Relaxed crystal structures

TlSn2Se3 (Immm), relaxed in r2SCAN+rVV10:
{"group": "Immm", "cell": {"a": 4.182, "b": 5.94, "c": 12.982}, "sites": [["Tl", "2a", 0, 0, 0], ["Sn", "4i", 0, 0, 0.3345], ["Se", "2d", 0.5, 0, 0.5], ["Se", "4j", 0.5, 0, 0.1807]]}

AgSnSe2 (R-3m), relaxed in r2SCAN+rVV10:
{"group": "R-3m", "cell": {"a": 4.01, "c": 19.529}, "sites": [["Ag", "3a", 0, 0, 0], ["Sn", "3b", 0, 0, 0.5], ["Se", "6c", 0, 0, 0.2523]]}

NaSn4Se5 (I4/m), relaxed in r2SCAN+rVV10:
{"group": "I4/m", "cell": {"a": 9.374, "c": 5.865}, "sites": [["Na", "2a", 0, 0, 0], ["Sn", "8h", 0.2027, 0.4042, 0], ["Se", "2b", 0, 0, 0.5], ["Se", "8h", 0.0982, 0.6945, 0]]}

PbSnSe2 (R-3m), relaxed in r2SCAN+rVV10:
{"group": "R-3m", "cell": {"a": 4.287, "c": 21.026}, "sites": [["Pb", "3a", 0, 0, 0], ["Sn", "3b", 0, 0, 0.5], ["Se", "6c", 0, 0, 0.2473]]}

Bi2Sn4Se7 (C2/m), relaxed in r2SCAN+rVV10:
{"group": "C2/m", "cell": {"a": 13.391, "b": 5.937, "c": 9.414, "beta": 98.72}, "sites": [["Bi", "4i", 0.2109, 0, 0.1452], ["Sn", "4i", 0.0744, 0, 0.7337], ["Sn", "4i", 0.3586, 0, 0.5577], ["Se", "2a", 0, 0, 0], ["Se", "4i", 0.1475, 0, 0.4314], ["Se", "4i", 0.2819, 0, 0.8661], ["Se", "4i", 0.4202, 0, 0.2858]]}

Sn4SbSe7 (Cm), relaxed in r2SCAN+rVV10:
{"group": "Cm", "cell": {"a": 12.945, "b": 4.109, "c": 12.549, "beta": 104.38}, "sites": [["Sn", "2a", 0, 0, 0], ["Sn", "2a", 0.1109, 0, 0.4336], ["Sn", "2a", 0.3367, 0, 0.1902], ["Sn", "2a", 0.6714, 0, 0.8301], ["Sb", "2a", 0.8621, 0, 0.5622], ["Se", "2a", 0.0173, 0, 0.7934], ["Se", "2a", 0.2543, 0, 0.6376], ["Se", "2a", 0.3507, 0, 0.9676], ["Se", "2a", 0.4833, 0, 0.4808], ["Se", "2a", 0.6491, 0, 0.0457], ["Se", "2a", 0.725, 0, 0.3643], ["Se", "2a", 0.9886, 0, 0.2122]]}

Dy5SnSe4 (I4/m), relaxed in r2SCAN+rVV10:
{"group": "I4/m", "cell": {"a": 9.194, "c": 5.817}, "sites": [["Dy", "2a", 0, 0, 0], ["Dy", "8h", 0.1956, 0.3996, 0], ["Sn", "2b", 0, 0, 0.5], ["Se", "8h", 0.1022, 0.6991, 0]]}

Dy3SnSe2 (Immm), relaxed in r2SCAN+rVV10:
{"group": "Immm", "cell": {"a": 4.178, "b": 5.883, "c": 12.442}, "sites": [["Dy", "2a", 0, 0, 0], ["Dy", "4i", 0, 0, 0.3294], ["Sn", "2d", 0.5, 0, 0.5], ["Se", "4j", 0.5, 0, 0.1655]]}

KSn4Se8 (R-3m), relaxed in r2SCAN+rVV10:
{"group": "R-3m", "cell": {"a": 7.716, "c": 24.161}, "sites": [["K", "3a", 0, 0, 0], ["Sn", "3b", 0, 0, 0.5], ["Sn", "9d", 0.5, 0, 0.5], ["Se", "6c", 0, 0, 0.2321], ["Se", "18h", 0.1673, 0.8327, 0.1013]]}
